Relaxed structures: P-4m2 InGaSb2(100) [zincblende (110)] on R-3m CaCN2(01-12)

2 cells of InGaSb2(100) on 3 of CaCN2(01-12), with [001] along [20-2-1]; the film is strained by +3.9% and +0.3% in the plane and −1.2% along its normal. The learned potential PET-MAD placed the film on the substrate, for up to three pairs of terminations. DFT then relaxed up to 6 Å on each side of the interface, with the rest of the substrate held and the rest of the film rigid, and the same atoms of each slab alone.

The interface (21 C, 21 Ca, 10 Ga, 10 In, 42 N and 20 Sb atoms), relaxed in r2SCAN+rVV10:
124
Lattice="3.6669 5.3789 0 -7.3338 5.3789 0 0 0 56" pbc="T T F"
N -1.832 1.681 7.535
N -5.499 7.06 7.535
N -1.832 7.06 7.535
C -5.498 5.9 7.9
C -1.831 5.9 7.9
C 1.836 5.9 7.9
Ca -3.663 3.148 7.977
Ca 0.003 3.148 7.977
Ca -3.663 8.527 7.977
N -5.497 4.724 8.29
N -1.83 4.724 8.29
N 1.837 4.724 8.29
N -3.667 2.966 10.377
N 0 2.966 10.377
N -3.667 8.344 10.377
C 0 1.831 10.838
Ca -5.499 4.524 10.797
Ca -1.832 4.524 10.797
Ca 1.835 4.524 10.797
C -3.667 7.21 10.838
C 0 7.21 10.838
N 0.001 0.696 11.299
N -3.666 6.075 11.299
N 0.001 6.075 11.299
N -5.5 4.2 13.258
N -1.833 4.2 13.258
N 1.834 4.2 13.258
Ca 0 0.379 13.742
C -1.833 3.069 13.742
C 1.834 3.069 13.742
Ca -3.667 5.758 13.742
Ca 0 5.758 13.742
C -1.833 8.448 13.742
N -1.833 1.938 14.226
N -5.5 7.317 14.226
N -1.833 7.317 14.226
N 0 0.071 16.177
N -3.667 5.449 16.177
N 0 5.449 16.177
Ca -1.833 1.629 16.661
C -3.667 4.319 16.661
C 0 4.319 16.661
Ca -5.5 7.008 16.661
Ca -1.833 7.008 16.661
C -3.667 9.697 16.661
N -3.667 3.188 17.145
N 0 3.188 17.145
N -3.667 8.567 17.145
N -5.5 6.699 19.096
N -1.833 6.699 19.096
N 1.833 6.699 19.096
Ca -3.667 2.879 19.58
Ca 0 2.879 19.58
C -5.5 5.569 19.58
C -1.833 5.569 19.58
C 1.834 5.569 19.58
Ca -3.667 8.258 19.58
N -5.5 4.438 20.064
N -1.833 4.438 20.064
N 1.833 4.438 20.064
N -0.013 2.597 22.015
N -3.668 7.944 22.023
N -0.007 7.964 22.03
C -0.011 1.46 22.474
Ca -5.521 4.125 22.527
Ca -1.847 4.141 22.492
Ca 1.839 4.144 22.456
C -3.683 6.796 22.459
C 0.002 6.816 22.462
N -0.017 0.325 22.942
N -3.697 5.651 22.899
N 0.016 5.67 22.899
N 1.833 4.061 24.858
N -1.777 7.051 25.035
N -1.875 3.864 25.054
C -1.815 8.259 25.124
C 1.818 2.866 25.17
N -5.523 4.116 25.18
Ca -0.037 5.49 25.316
Ca -3.668 5.639 25.343
Ca -0.036 0.221 25.365
N -5.532 7.073 25.487
C -1.918 2.793 25.636
N -1.951 1.682 26.19
Sb 1.971 3.954 28.25
Sb -1.649 6.517 28.252
In 1.208 6.671 28.437
In -2.605 9.115 28.711
Sb -5.065 5.608 30.446
Ga 1.286 2.817 30.535
Sb -1.415 2.93 30.474
Ga -2.356 5.482 30.57
Sb 2.129 4.046 32.747
In 1.292 6.786 32.677
In -2.38 9.491 32.679
Sb -1.536 6.755 32.756
Ga 1.257 2.758 34.912
Sb -1.434 2.884 34.912
Ga -2.41 5.448 34.912
Sb -5.101 5.574 34.912
Sb 2.118 4.04 37.108
Sb -1.549 6.729 37.108
In 1.273 6.773 37.109
In -2.394 9.463 37.109
Ga 1.257 2.758 39.306
Sb -1.434 2.884 39.305
Ga -2.41 5.448 39.306
Sb -5.101 5.574 39.305
Sb 2.118 4.04 41.502
Sb -1.549 6.729 41.502
In 1.273 6.773 41.502
In -2.394 9.463 41.502
Ga 1.257 2.758 43.699
Sb -1.434 2.884 43.698
Ga -2.41 5.448 43.699
Sb -5.101 5.574 43.698
Sb 2.15 4.085 45.848
Sb -1.517 6.775 45.848
In 1.315 6.828 45.991
In -2.352 9.518 45.991
Ga 1.008 2.406 47.535
Ga -2.659 5.096 47.535
Sb -1.521 2.789 48.368
Sb -5.187 5.478 48.368

The strained slab of P-4m2 InGaSb2(100) [zincblende (110)] alone (10 Ga, 10 In and 20 Sb atoms), relaxed in r2SCAN+rVV10:
40
Lattice="3.6669 5.3789 0 -7.3338 5.3789 0 0 0 33.6" pbc="T T F"
Sb 1.936 3.845 6.689
Sb -1.731 6.535 6.689
In 0.964 6.377 7.411
In -2.703 9.067 7.411
Ga 1.228 2.766 9.022
Sb -1.47 2.889 9.046
Ga -2.439 5.456 9.022
Sb -5.137 5.578 9.046
Sb 2.063 4 11.261
Sb -1.604 6.689 11.261
In 1.226 6.742 11.252
In -2.44 9.431 11.252
Ga 1.2 2.729 13.454
Sb -1.49 2.855 13.454
Ga -2.466 5.419 13.454
Sb -5.157 5.544 13.454
Sb 2.061 4.011 15.65
Sb -1.606 6.7 15.65
In 1.216 6.744 15.651
In -2.451 9.434 15.651
Ga 1.2 2.729 17.848
Sb -1.49 2.855 17.847
Ga -2.466 5.419 17.848
Sb -5.157 5.544 17.847
Sb 2.061 4.011 20.044
Sb -1.606 6.7 20.044
In 1.216 6.744 20.044
In -2.451 9.434 20.044
Ga 1.2 2.729 22.241
Sb -1.49 2.855 22.24
Ga -2.466 5.419 22.241
Sb -5.157 5.544 22.24
Sb 2.094 4.056 24.39
Sb -1.573 6.746 24.39
In 1.258 6.799 24.533
In -2.408 9.488 24.533
Ga 0.952 2.377 26.077
Ga -2.715 5.066 26.077
Sb -1.577 2.759 26.91
Sb -5.244 5.449 26.91

The interface (21 C, 21 Ca, 10 Ga, 10 In, 42 N and 20 Sb atoms), relaxed in r2SCAN+rVV10:
124
Lattice="3.6669 5.3789 0 -7.3338 5.3789 0 0 0 56" pbc="T T F"
N -1.832 1.681 7.568
N -5.499 7.06 7.568
N -1.832 7.06 7.568
C -5.498 5.9 7.932
C -1.831 5.9 7.932
C 1.836 5.9 7.932
Ca -3.663 3.148 8.01
Ca 0.003 3.148 8.01
Ca -3.663 8.527 8.01
N -5.497 4.724 8.323
N -1.83 4.724 8.323
N 1.837 4.724 8.323
N -3.667 2.966 10.41
N 0 2.966 10.41
N -3.667 8.344 10.41
Ca -5.499 4.524 10.829
Ca -1.832 4.524 10.829
Ca 1.835 4.524 10.829
C 0 1.831 10.87
C -3.667 7.21 10.87
C 0 7.21 10.87
N 0.001 0.696 11.332
N -3.666 6.075 11.332
N 0.001 6.075 11.332
N -5.5 4.2 13.29
N -1.833 4.2 13.29
N 1.834 4.2 13.29
Ca 0 0.379 13.774
C -1.833 3.069 13.774
C 1.834 3.069 13.774
Ca -3.667 5.758 13.774
Ca 0 5.758 13.774
C -1.833 8.448 13.774
N -1.833 1.938 14.258
N -5.5 7.317 14.258
N -1.833 7.317 14.258
N 0 0.071 16.209
N -3.667 5.449 16.209
N 0 5.449 16.209
Ca -1.833 1.629 16.693
C -3.667 4.319 16.693
C 0 4.319 16.693
Ca -5.5 7.008 16.693
Ca -1.833 7.008 16.693
C -3.667 9.697 16.693
N -3.667 3.188 17.177
N 0 3.188 17.177
N -3.667 8.567 17.177
N -5.5 6.699 19.128
N -1.833 6.699 19.128
N 1.833 6.699 19.128
Ca -3.667 2.879 19.613
Ca 0 2.879 19.613
C -5.5 5.569 19.613
C -1.833 5.569 19.613
C 1.834 5.569 19.613
Ca -3.667 8.258 19.613
N -5.5 4.438 20.097
N -1.833 4.438 20.097
N 1.833 4.438 20.097
N -3.655 7.98 22.026
N -0.017 2.557 22.067
N 0.008 7.965 22.053
Ca -5.503 4.136 22.546
Ca 1.843 4.109 22.513
Ca -1.847 4.154 22.544
C -3.687 6.837 22.471
C 0.032 6.805 22.453
C -0.016 1.431 22.556
N 0.053 5.647 22.856
N -3.724 5.701 22.927
N -0.007 0.305 23.049
N 1.835 3.737 24.989
N -1.778 7.116 25.031
N -1.888 4.083 25.053
N -5.462 4.184 25.077
C -1.775 8.328 25.076
C -1.85 2.866 25.282
Ca -0.011 5.596 25.285
Ca -3.636 5.681 25.362
Ca -0.068 0.115 25.476
N -1.81 1.669 25.479
C 1.725 2.737 25.673
N -5.697 7.093 26.384
Sb 0.785 4.672 28.306
Sb -2.724 7.343 28.27
Ga -5.417 7.569 28.428
Ga -1.727 5.001 29.061
Sb -6.449 6.09 30.485
In 1.74 6.015 30.585
In -2.008 8.73 30.618
Sb -2.853 3.332 30.737
Sb 0.776 4.533 32.797
Sb -2.936 7.23 32.818
Ga -5.633 7.324 32.767
Ga -1.916 4.686 32.857
Sb -2.809 3.383 35.009
In 1.703 6.028 35.009
Sb -6.476 6.072 35.009
In -1.964 8.718 35.009
Sb 0.742 4.538 37.206
Ga -1.948 4.664 37.206
Sb -2.924 7.228 37.206
Ga -5.615 7.354 37.206
Sb -2.809 3.383 39.402
In 1.703 6.028 39.403
Sb -6.476 6.072 39.402
In -1.964 8.718 39.403
Sb 0.742 4.538 41.599
Ga -1.948 4.664 41.6
Sb -2.924 7.228 41.599
Ga -5.615 7.354 41.6
Sb -2.809 3.383 43.796
In 1.703 6.028 43.796
Sb -6.476 6.072 43.796
In -1.964 8.718 43.796
Sb 0.723 4.494 45.997
Ga -1.966 4.626 46.038
Sb -2.944 7.184 45.997
Ga -5.633 7.315 46.038
In 1.963 6.391 47.631
In -1.704 9.081 47.631
Sb -2.687 3.527 48.369
Sb -6.354 6.217 48.369

The strained slab of P-4m2 InGaSb2(100) [zincblende (110)] alone (10 Ga, 10 In and 20 Sb atoms), relaxed in r2SCAN+rVV10:
40
Lattice="3.6669 5.3789 0 -7.3338 5.3789 0 0 0 33.6" pbc="T T F"
Sb 0.85 4.647 6.67
Sb -2.816 7.336 6.67
Ga -1.665 5.041 7.524
Ga -5.332 7.731 7.524
In 1.694 6 9.04
In -1.972 8.69 9.04
Sb -2.812 3.357 9.22
Sb -6.479 6.047 9.22
Sb 0.771 4.563 11.328
Sb -2.896 7.253 11.328
Ga -1.93 4.68 11.393
Ga -5.597 7.37 11.393
Sb -2.804 3.388 13.564
In 1.708 6.034 13.564
Sb -6.471 6.078 13.564
In -1.959 8.723 13.564
Sb 0.748 4.544 15.76
Ga -1.943 4.67 15.761
Sb -2.919 7.233 15.76
Ga -5.61 7.359 15.761
Sb -2.804 3.388 17.957
In 1.708 6.034 17.957
Sb -6.471 6.078 17.957
In -1.959 8.723 17.957
Sb 0.748 4.544 20.154
Ga -1.943 4.67 20.154
Sb -2.919 7.233 20.154
Ga -5.61 7.359 20.154
Sb -2.804 3.388 22.35
In 1.708 6.034 22.35
Sb -6.471 6.078 22.35
In -1.959 8.723 22.35
Sb 0.728 4.5 24.551
Ga -1.961 4.631 24.593
Sb -2.938 7.189 24.551
Ga -5.628 7.32 24.593
In 1.968 6.397 26.185
In -1.698 9.086 26.185
Sb -2.682 3.533 26.924
Sb -6.348 6.222 26.924
